Relaxed surfaces of Ca2ZnIrO6 (P21/c)

Miller indices refer to the conventional cell with roughly a = 5.4 Å, b = 5.6 Å, c = 9.4 Å, beta = 125.0°. A slab's termination, or an adsorbate's site, needn't be the most stable one. Unless it was free, the lattice is the bulk crystal's, which may come from another functional.

A (010) slab (16 Ca, 8 Ir, 48 O and 8 Zn atoms), relaxed in r2SCAN:
80
Lattice="7.661 0 0 0.0276 10.7729 0 0 0 26.6174" pbc="T T F"
O 4.317 1.028 7.621
O 4.331 6.414 7.621
O 3.559 3.778 8.112
O 3.573 9.165 8.112
Ca 5.474 2.672 8.827
Ca 5.487 8.059 8.827
O 1.902 0.477 8.92
O 1.916 5.863 8.92
Ir 3.815 5.375 9.017
Ir 3.829 10.761 9.017
O 5.824 4.891 9.256
O 5.838 10.278 9.256
Zn 0.046 0.096 9.404
Zn 0.06 5.482 9.404
Ca 2.085 2.72 9.526
Ca 2.098 8.106 9.526
O 7.313 1.888 10.104
O 7.326 7.275 10.104
O 4.136 1.555 10.23
O 4.15 6.942 10.23
O 3.486 4.347 10.751
O 3.5 9.734 10.751
O 0.451 4.276 10.872
O 0.465 9.662 10.872
Ca 5.596 0.044 11.539
Ca 5.61 5.431 11.539
O 1.838 2.146 11.762
O 1.852 7.533 11.762
Zn 3.821 2.696 11.942
Ir 7.66 2.693 11.876
Zn 3.835 8.083 11.942
Ir 7.674 8.079 11.876
O 5.811 3.187 12.048
O 5.824 8.574 12.048
Ca 1.986 5.29 12.264
Ca 2 10.676 12.264
O 7.275 1.083 12.862
O 7.289 6.47 12.862
O 4.189 0.976 13.121
O 4.202 6.363 13.121
O 0.367 3.666 13.496
O 0.381 9.052 13.496
O 3.447 3.781 13.747
O 3.461 9.167 13.747
Ca 5.814 2.594 14.354
Ca 5.828 7.981 14.354
O 1.973 0.5 14.57
O 1.987 5.886 14.57
Ir 3.821 0 14.738
Zn 7.645 0.004 14.673
Ir 3.834 5.386 14.738
Zn 7.659 5.39 14.673
O 5.675 4.838 14.848
O 5.688 10.224 14.848
Ca 1.774 2.743 15.083
Ca 1.787 8.129 15.083
O 4.28 1.576 15.748
O 4.294 6.963 15.748
O 7.312 1.654 15.864
O 7.326 7.041 15.864
O 0.308 4.249 16.387
O 0.322 9.636 16.387
O 3.479 4.574 16.501
O 3.493 9.96 16.501
Ca 5.907 0.03 17.087
Ca 5.921 5.417 17.087
Zn 3.887 2.788 17.214
Zn 3.901 8.174 17.214
O 1.989 2.2 17.365
O 2.002 7.586 17.365
Ir 7.639 2.685 17.601
Ir 7.653 8.071 17.601
O 5.738 3.175 17.699
O 5.752 8.561 17.699
Ca 1.646 5.367 17.792
Ca 1.66 10.754 17.792
O 7.377 1.087 18.502
O 7.391 6.474 18.502
O 0.491 3.723 18.999
O 0.505 9.11 18.999

A (011) slab (24 Ca, 12 Ir, 72 O and 12 Zn atoms), relaxed in r2SCAN:
120
Lattice="10.7729 0 0 5.3706 9.4857 0 0 0 28.5729" pbc="T T F"
Zn 13.307 4.516 8.12
O 14.526 8.067 8.127
Zn 10.294 0.077 8.387
O 9.805 1.832 8.381
O 12.214 3.076 8.403
Ca 10.51 6.764 8.432
O 9.02 8.607 8.384
O 4.95 1.787 8.501
O 4.318 4.49 8.655
Ca 5.445 6.436 8.723
Ca 7.539 1.367 8.835
O 6.93 3.553 8.828
O 9.903 4.523 8.759
O 12.701 6.159 8.825
O 7.684 6.341 8.772
Ca 2.746 1.292 9.024
O 11.9 8.694 9.03
O 6.413 8.754 9.132
Ir 10.663 3.093 9.638
Ir 5.341 3.139 9.697
Ir 13.408 7.775 9.711
Ir 8.059 7.867 9.798
O 14.044 9.454 10.444
Ca 8.094 4.831 10.502
O 4.155 6.863 10.503
O 9.646 6.987 10.477
O 11.659 1.748 10.666
O 6.318 1.829 10.834
O 3.703 2.783 10.764
O 9.175 2.822 10.832
Ca 2.785 4.9 10.902
O 8.495 9.45 10.866
O 11.366 4.391 10.951
O 5.791 4.572 10.975
Ca 10.784 9.17 11.141
O 6.996 7.202 11.303
O 12.431 7.27 11.3
Ca 5.475 9.16 11.317
Zn 8.074 1.442 11.916
Zn 2.612 1.518 12.013
Zn 10.774 6.131 11.987
Zn 5.38 6.193 12.11
O 9.084 5.176 12.7
Ca 5.309 3.182 12.846
Ca 10.64 3.176 12.829
O 3.715 5.178 12.885
O 6.974 0.142 13.148
O 4.796 7.861 13.121
O 10.288 7.862 13.059
O 9.727 1.023 13.193
O 4.378 1.055 13.203
O 7.584 2.974 13.248
O 1.525 0.14 13.253
O 2.119 2.937 13.344
Ca 8.019 7.579 13.419
Ca 13.325 7.527 13.512
O 6.518 5.511 13.649
O 11.88 5.458 13.638
Ir 8.079 4.559 14.22
Ir 10.771 9.294 14.24
Ir 5.328 9.267 14.334
Ir 2.649 4.517 14.354
O 4.21 3.566 14.925
O 9.62 3.618 14.937
Ca 8.176 1.549 15.062
Ca 2.71 1.497 15.155
O 8.609 6.14 15.231
O 13.916 6.103 15.326
O 9.203 8.936 15.322
O 6.35 8.021 15.372
O 11.774 8.053 15.381
O 14.527 8.934 15.427
O 5.932 1.216 15.453
O 11.213 1.214 15.515
O 7.013 3.899 15.689
Ca 5.419 5.894 15.728
Ca 10.861 5.9 15.745
O 12.417 3.9 15.875
Zn 5.348 2.883 16.464
Zn 10.728 2.945 16.586
Zn 8.115 7.559 16.561
Zn 13.427 7.635 16.658
O 9.07 1.806 17.274
O 3.732 1.874 17.271
Ca 10.623 9.402 17.257
Ca 16.088 9.391 17.433
O 4.937 4.504 17.599
O 10.136 4.686 17.623
Ca 7.944 4.177 17.671
O 12.326 6.255 17.743
O 4.41 7.247 17.741
O 7.603 9.112 17.708
O 7.025 6.293 17.811
O 9.842 7.329 17.909
O 11.855 2.089 18.097
O 6.573 2.214 18.071
Ca 2.634 4.246 18.072
O 12.827 9.108 18.131
Ir 2.669 1.209 18.776
Ir 8.093 1.302 18.863
Ir 5.387 5.937 18.877
Ir 10.838 5.984 18.936
O 4.315 0.323 19.443
O 9.601 0.382 19.545
Ca 7.982 7.784 19.551
O 8.801 2.918 19.749
O 3.798 5.524 19.747
Ca 13.961 7.71 19.739
O 3.044 2.735 19.802
O 11.598 4.553 19.816
Ca 5.282 2.64 19.85
O 6.41 4.586 19.92
Ca 10.991 2.313 20.142
O 5.778 7.289 20.073
O 1.708 0.47 20.19
O 9.287 6 20.172
O 11.696 7.244 20.194
Zn 11.207 9 20.187
O 6.974 1.01 20.448
Zn 8.194 4.56 20.454

A (10-1) slab (16 Ca, 8 Ir, 48 O and 8 Zn atoms), relaxed in r2SCAN:
80
Lattice="7.661 0 0 0.0002 11.1873 0 0 0 26.2375" pbc="T T F"
O 4.124 1.123 7.619
O 4.124 6.717 7.619
O 4.089 3.946 8.113
O 4.089 9.54 8.113
O 1.867 5.381 8.679
O 1.867 10.975 8.679
Ir 3.801 5.558 8.973
Ir 3.802 11.152 8.973
Ca 5.504 2.449 9.076
Ca 5.504 8.042 9.076
Ca 2.148 3.109 9.235
Ca 2.148 8.702 9.235
Zn 0.074 0.121 9.366
Zn 0.074 5.715 9.366
O 5.782 0.107 9.457
O 5.782 5.7 9.457
O 0.226 1.999 9.923
O 0.227 7.593 9.923
O 3.532 1.558 10.165
O 3.532 7.151 10.165
O 3.53 4.465 10.691
O 3.531 10.058 10.691
O 0.385 4.482 10.866
O 0.385 10.075 10.866
O 5.782 2.973 11.291
O 5.782 8.566 11.291
Ir 7.634 2.809 11.723
Ca 5.648 5.269 11.741
Ir 7.634 8.403 11.723
Ca 5.648 10.862 11.741
Ca 2.075 0.277 11.751
Zn 3.825 2.802 11.846
Ca 2.075 5.87 11.751
Zn 3.825 8.395 11.846
O 1.828 2.581 12.199
O 1.828 8.174 12.199
O 7.287 1.142 12.616
O 7.287 6.736 12.616
O 4.155 1.007 12.899
O 4.155 6.6 12.899
O 7.316 3.802 13.341
O 7.317 9.395 13.341
O 4.181 3.934 13.62
O 4.181 9.528 13.62
O 1.979 5.38 14.036
O 1.979 10.973 14.036
Zn 7.643 5.591 14.394
Zn 7.643 11.185 14.394
Ir 3.834 0.008 14.512
Ca 5.821 2.465 14.492
Ca 1.735 3.07 14.486
Ir 3.834 5.602 14.512
Ca 5.821 8.059 14.492
Ca 1.736 8.663 14.486
O 5.688 0.171 14.944
O 5.688 5.764 14.944
O 3.422 1.676 15.378
O 3.422 7.27 15.378
O 0.277 1.665 15.543
O 0.277 7.258 15.543
O 0.283 4.35 16.078
O 0.283 9.943 16.078
O 3.588 4.786 16.313
O 3.588 10.38 16.313
O 5.692 2.893 16.777
O 5.692 8.486 16.777
Zn 3.738 2.911 16.875
Zn 3.739 8.505 16.875
Ca 1.67 0.304 16.996
Ca 1.67 5.897 16.996
Ca 5.969 5.236 17.157
Ca 5.969 10.83 17.157
Ir 0.007 2.748 17.265
Ir 0.008 8.341 17.265
O 1.942 2.576 17.557
O 1.942 8.17 17.557
O 7.392 1.133 18.121
O 7.393 6.726 18.121
O 7.332 3.902 18.618
O 7.332 9.496 18.618

A (100) slab (24 Ca, 12 Ir, 72 O and 12 Zn atoms), relaxed in r2SCAN:
120
Lattice="10.9162 0 0 5.1875 9.6092 0 0 0 28.223" pbc="T T F"
O 5.923 4.348 8.041
O 9.104 8.245 8.045
Zn 5.032 0.108 8.109
Zn 7.735 4.58 8.122
O 4.638 1.885 8.301
O 11.802 3.839 8.282
O 14.444 8.665 8.326
Ca 4.552 6.262 8.371
O 9.122 3.413 8.538
O 6.343 7.826 8.623
O 12.931 6.492 8.706
Ca 8.53 1.238 8.847
Ca 2.399 2.115 8.783
Ca 10.615 6.64 8.839
O 11.811 9.08 9.019
O 10.894 1.43 9.09
O 3.62 4.179 9.181
O 8.327 6.031 9.162
Ir 5.233 3.292 9.578
Ir 7.911 7.879 9.598
Ir 10.752 3.233 9.657
Ir 13.361 8.029 9.699
O 2.618 0.153 10.046
O 6.842 2.35 9.972
O 10.665 5.03 10.414
O 3.984 7.055 10.4
Ca 5.316 9.204 10.545
O 9.529 7.752 10.743
O 12.333 2.92 10.798
O 5.798 4.644 10.813
Ca 13.141 5.113 10.764
O 13.879 9.575 10.813
Ca 5.321 0.187 10.963
O 4.368 2.316 11.041
Ca 8.136 4.501 10.977
O 9.572 2.707 11.169
O 6.872 7.449 11.174
O 12.295 7.358 11.194
Zn 5.275 6.366 11.847
Zn 2.64 1.568 11.851
Zn 10.644 6.45 11.941
Zn 8.208 1.581 12.006
O 0.937 0.693 12.514
O 3.693 5.227 12.604
O 6.635 0.551 12.707
O 8.964 5.632 12.718
O 3.901 0.335 13.002
Ca 11.014 2.909 12.992
Ca 5.174 3.421 12.976
O 11.901 5.094 13
O 4.719 8.031 13.003
O 7.503 3.279 13.069
Ca 8.148 7.796 13.052
Ca 13.3 8.316 13.061
O 2.62 2.916 13.473
O 6.38 5.676 13.519
O 10.668 7.799 13.549
O 9.328 0.905 13.562
Ir 5.206 9.568 14.046
Ir 13.468 4.759 14.057
Ir 5.444 0.022 14.164
Ir 7.977 4.822 14.176
O 5.376 1.865 14.75
O 9.584 3.875 14.659
O 13.431 6.591 14.672
O 6.803 8.714 14.703
Ca 2.822 1.36 15.245
O 11.409 1.501 15.153
Ca 7.898 1.871 15.228
O 4.094 4.446 15.22
Ca 10.799 6.075 15.16
O 8.464 6.359 15.219
Ca 5.035 6.594 15.169
O 12.199 9.296 15.222
O 12.277 4.23 15.515
O 15.136 8.758 15.504
O 9.49 9.162 15.618
O 7.059 4.087 15.708
Zn 10.703 3.2 16.215
Zn 13.456 7.939 16.281
Zn 5.356 3.213 16.37
Zn 7.908 8.023 16.375
O 6.312 6.94 17.048
O 11.805 7.031 17.028
O 9.34 2.073 17.052
Ca 10.776 0.28 17.244
O 3.629 2.465 17.181
Ca 2.673 4.591 17.259
O 2.198 0.137 17.408
O 6.579 1.86 17.424
O 10.221 4.814 17.409
O 3.655 6.636 17.478
Ca 10.958 9.276 17.458
Ca 7.867 5.185 17.677
O 9.199 7.335 17.821
O 13.434 9.359 17.807
O 5.38 4.627 18.177
O 12.072 2.431 18.251
Ir 10.739 6.361 18.523
Ir 2.764 1.487 18.644
Ir 8.161 1.547 18.564
Ir 5.272 6.51 18.624
O 4.376 0.6 19.041
O 8.02 3.349 19.131
O 4.856 8.358 19.059
O 12.289 5.309 19.204
Ca 5.598 2.664 19.438
Ca 10.383 3.542 19.375
Ca 13.484 7.748 19.382
O 11.168 7.897 19.516
O 6.84 6.564 19.599
O 9.792 1.367 19.681
O 7.112 0.941 19.94
O 3.359 2.895 19.921
O 9.654 5.724 19.895
Ca 8.631 8.128 19.851
Zn 0.262 0.199 20.099
Zn 2.964 4.672 20.113
O 2.073 0.431 20.181
O 4.079 6.144 20.177

A (10-2) slab (24 Ca, 12 Ir, 72 O and 12 Zn atoms), relaxed in r2SCAN:
120
Lattice="10.9005 0 0 -5.1562 9.5999 0 0 0 28.2549" pbc="T T F"
O 0.921 0.47 7.993
O 0.708 8.603 8.066
Zn 2.42 1.558 8.228
O 8.302 3.675 8.197
O 3.826 5.279 8.18
Ca -3.526 7.69 8.185
O -1.779 6.227 8.424
Zn -0.158 7.026 8.426
Ca -0.349 2.84 8.526
O 1.948 3.328 8.576
Ca 5.765 3.665 8.605
Ca 2.905 7.7 8.698
O 5.149 8.023 8.736
O 6.41 1.489 8.844
O 6.666 5.679 9.043
O 3.808 0.731 9.087
O 9.38 0.99 9.072
O 1.324 5.963 9.108
Ir 2.786 4.782 9.623
Ir -2.598 4.863 9.626
Ir 5.523 0.101 9.657
Ir 5.67 9.585 9.684
O 4.236 3.656 10.262
O -0.939 4.072 10.273
O -3.676 8.518 10.257
O 2.02 8.94 10.365
O 0.656 1.524 10.613
O -0.549 8.233 10.626
O 7.247 3.646 10.721
O 3.454 6.292 10.698
Ca 7.993 1.428 10.837
Ca 5.762 6.721 10.906
Ca 2.963 1.886 11.068
Ca 0.049 6.014 11.121
O 1.779 4.181 11.213
O -2.479 6.06 11.166
O 4.727 8.985 11.247
O 5.388 1.205 11.273
Zn -2.335 8.017 11.653
Zn 0.154 3.136 11.869
Zn 5.555 3.176 11.897
Zn 2.989 8.006 11.901
O 9.37 2.184 12.567
O 5.64 5.144 12.609
O 2.818 0.253 12.663
O 1.376 6.936 12.707
Ca 8.215 4.535 12.936
Ca 3.093 5.05 12.94
Ca 0.215 9.214 12.932
O 7.674 0.079 13.043
Ca 0.255 0.194 13.025
O 6.749 7.589 13.039
O 3.872 2.81 13.088
O -0.348 4.8 13.126
O 1.218 2.296 13.436
O 6.829 2.679 13.412
O 4.053 7.175 13.45
O -1.186 7.368 13.424
Ir 2.849 1.527 14.142
Ir 8.285 1.589 14.056
Ir 5.688 6.389 14.087
Ir 0.252 6.327 14.174
O 9.723 0.548 14.805
O 4.485 0.741 14.78
O 1.709 5.237 14.818
O 7.319 5.62 14.794
O 8.885 3.116 15.104
O 4.665 5.107 15.142
O 1.788 0.327 15.191
Ca -2.619 7.722 15.205
O 0.864 7.837 15.188
Ca 5.444 2.866 15.289
Ca 0.323 3.381 15.293
Ca 3.166 8.302 15.297
O 7.161 0.98 15.523
O 2.897 2.772 15.621
O 5.719 7.663 15.567
O -0.832 5.733 15.663
Zn 2.983 4.74 16.332
Zn 0.392 9.51 16.329
Zn -2.517 4.78 16.361
Zn 5.717 9.5 16.576
O 6.758 3.735 17.017
O 3.149 6.711 16.957
O -1.346 8.531 16.983
O 0.116 1.856 17.064
Ca 8.488 1.902 17.109
Ca 5.575 6.031 17.162
Ca 2.775 1.195 17.324
Ca 0.544 6.488 17.393
O 5.083 1.625 17.532
O 1.29 4.27 17.509
O -3.019 6.391 17.617
O 3.929 9.282 17.603
O 1.361 8.576 17.865
O -1.425 3.844 17.957
O 4.301 4.261 17.968
O -3.844 8.997 17.972
Ir -2.289 7.931 18.545
Ir 0.234 3.053 18.604
Ir 5.751 3.134 18.607
Ir 3.015 7.815 18.572
O 7.213 1.953 19.122
O 4.731 7.187 19.142
O 1.87 2.237 19.186
O -0.843 6.926 19.158
O 2.129 6.427 19.386
Ca 5.631 0.216 19.531
O -1.768 9.492 19.494
Ca 2.771 4.251 19.625
O 6.589 4.588 19.655
Ca -2.014 5.077 19.703
Zn 8.694 0.892 19.805
O -0.585 1.689 19.806
Ca 1.161 0.225 20.044
O 4.71 2.637 20.05
O 0.235 4.241 20.033
Zn 6.117 6.357 20.001
O -3.284 7.446 20.237
O 2.673 8.913 20.164

A (11-3) slab (16 Ca, 8 Ir, 48 O and 8 Zn atoms), relaxed in r2SCAN:
80
Lattice="7.7629 0 0 -0.3066 10.8962 0 0 0 26.3598" pbc="T T F"
O 4.452 1.088 7.667
O 3.62 6.609 7.763
O 3.369 9.321 7.95
O 3.745 3.801 7.997
O 5.888 5.314 8.675
Ir 3.722 10.786 8.95
Ca 5.545 2.777 8.981
Ir 3.989 5.348 9.002
O 2.038 0.414 9.081
Ca 2.168 2.713 9.166
O 5.679 10.315 9.178
Ca 2.253 7.854 9.346
Zn -0.148 10.702 9.313
Ca 5.749 8.006 9.375
Zn 0.012 5.166 9.493
O 1.972 5.291 9.49
O 7.629 3.275 9.916
O 0.257 8.9 10
O 4.297 1.374 10.263
O 4.103 6.828 10.33
O 4.296 4.165 10.631
O 3.431 9.613 10.614
O 7.163 6.548 10.663
O 7.688 0.825 10.986
O 2.017 2.555 11.401
Ca 2.114 0.077 11.537
O 1.817 7.462 11.742
Ca 5.348 10.883 11.654
Ir 0.143 2.563 11.78
Ca 2.426 5.208 11.827
Ir -0.008 8.035 11.757
O 5.901 8.618 11.807
Zn 4.033 2.585 11.932
Ca 5.933 5.152 12.035
Zn 3.807 8.101 11.957
O 6.051 2.637 12.272
O 0.346 4.34 12.561
O 0.509 9.536 12.85
O 3.78 0.786 12.914
O 4.302 6.384 13.03
O 7.447 6.987 13.329
O 0.512 1.688 13.445
O 3.476 3.834 13.51
O 3.639 9.03 13.798
O 5.698 10.734 14.087
Ca 5.816 8.219 14.323
Zn 0.178 5.27 14.402
Zn -0.047 10.786 14.427
Ca 1.559 8.163 14.532
O 5.848 4.753 14.552
Ir 3.994 5.336 14.602
O 2.169 5.908 14.617
Ir 3.842 10.807 14.579
Ca 6.401 2.487 14.705
Ca 2.178 2.398 14.822
O 1.968 10.816 14.958
O 4.367 1.65 15.373
O 0.554 3.758 15.745
O 4.585 6.823 15.696
O 7.452 9.206 15.728
O -0.117 6.543 16.029
O -0.004 1.101 16.096
O 3.729 4.471 16.359
O 4.119 10.096 16.443
O 2.014 8.08 16.869
Zn 3.974 8.204 16.866
Zn 4.134 2.669 17.045
Ca 5.999 5.365 16.984
Ca 1.733 5.516 17.013
O 6.07 3.056 17.181
Ca 1.817 10.657 17.193
O 2.254 2.06 17.277
Ir 0.264 2.584 17.409
Ir -0.004 8.022 17.358
Ca 6.204 10.593 17.378
O 5.861 8.056 17.684
O 0.616 4.049 18.409
O 0.24 9.57 18.362
O 0.366 6.761 18.596
O 7.603 1.386 18.692

A (111) slab (16 Ca, 8 Ir, 48 O and 8 Zn atoms, net moment 2 μB), relaxed in r2SCAN:
80
Lattice="7.7681 0 0 0.2791 10.9126 0 0 0 26.5139" pbc="T T F"
O 7.511 1.513 7.774
O 7.46 7.009 7.776
O 0.406 4.316 8.248
O 7.672 9.77 8.181
O 2.037 8.054 8.714
Ir 7.777 2.699 9.025
O 5.766 3.239 9.086
Ca 6.341 5.478 9.137
Ca 1.942 5.729 9.133
Ir 7.863 8.185 9.107
O 1.994 2.189 9.208
Zn 3.886 2.743 9.305
Ca 1.678 10.873 9.329
Zn 3.847 8.314 9.479
Ca 6.05 10.723 9.492
O 5.881 8.223 9.605
O 3.799 10.161 9.986
O 7.35 1.205 10.346
O 3.359 4.372 10.308
O 0.309 6.601 10.345
O 0.535 9.311 10.719
O 0.185 3.713 10.77
O 3.494 6.96 10.81
O 4.235 1.565 10.89
O 5.701 5.414 11.347
Ca 6.015 2.841 11.642
Ca 2.061 2.79 11.666
Ir 4.017 10.874 11.834
O 1.891 0.467 11.884
Ir 3.863 5.378 11.895
O 5.864 10.304 11.853
Zn 7.745 5.365 11.952
Ca 5.658 7.972 11.965
Zn 7.919 10.836 11.97
Ca 1.73 7.883 12.077
O 2.013 5.368 12.462
O 3.567 9.228 12.736
O 4.199 3.784 12.894
O 7.493 7.144 13.009
O 7.117 1.474 13.166
O 4.34 6.53 13.353
O 3.988 0.865 13.503
O 7.292 4.221 13.618
O 0.436 9.694 13.785
O 1.688 2.622 14.022
Ca 1.997 0.109 14.452
Zn 3.729 2.625 14.545
Ca 5.819 0.042 14.565
Ir 7.622 2.619 14.615
O 1.822 7.529 14.615
Zn 3.84 8.084 14.566
Ir 7.75 8.048 14.679
O 5.904 8.626 14.661
Ca 5.448 5.143 14.841
Ca 1.662 5.192 14.808
O 5.788 2.598 15.17
O 7.219 6.446 15.604
O 0.224 1.04 15.689
O 3.511 4.226 15.726
O 3.459 9.598 15.826
O 3.405 1.392 16.16
O 0.358 3.623 16.216
O 4.127 6.841 16.209
O 7.979 8.755 16.531
O 5.89 10.706 16.918
Ca 5.717 8.231 17.033
Zn 7.927 10.612 17.038
Zn 7.588 5.275 17.139
O 1.739 5.826 17.22
Ca 2.336 8.07 17.278
Ca 1.819 2.312 17.411
Ca 5.102 2.579 17.363
O 5.671 4.833 17.367
Ir 3.685 5.326 17.438
Ir 3.906 10.75 17.418
O 1.962 10.874 17.811
O 3.302 3.758 18.354
O 4.122 9.188 18.374
O 4.01 1.05 18.723
O 3.836 6.468 18.817
